Relaxed structures from a DFT study of gaseous LuF; name: lutetium monofluoride

They can include metastable forms and fragments. An ion may have rearranged or come apart. Learned potentials proposed many of the starting structures.

The neutral form of LuF (1 F and 1 Lu atoms, singlet), relaxed in ωB97X-D3(BJ):
2
pbc="F F F"
Lu -0.182 -0.385 -0.861
F 0.182 0.385 0.861

The cation of LuF (1 F and 1 Lu atoms, charge +1, doublet), relaxed in ωB97X-D3(BJ):
2
pbc="F F F"
Lu -0.156 -0.39 -0.83
F 0.156 0.39 0.83
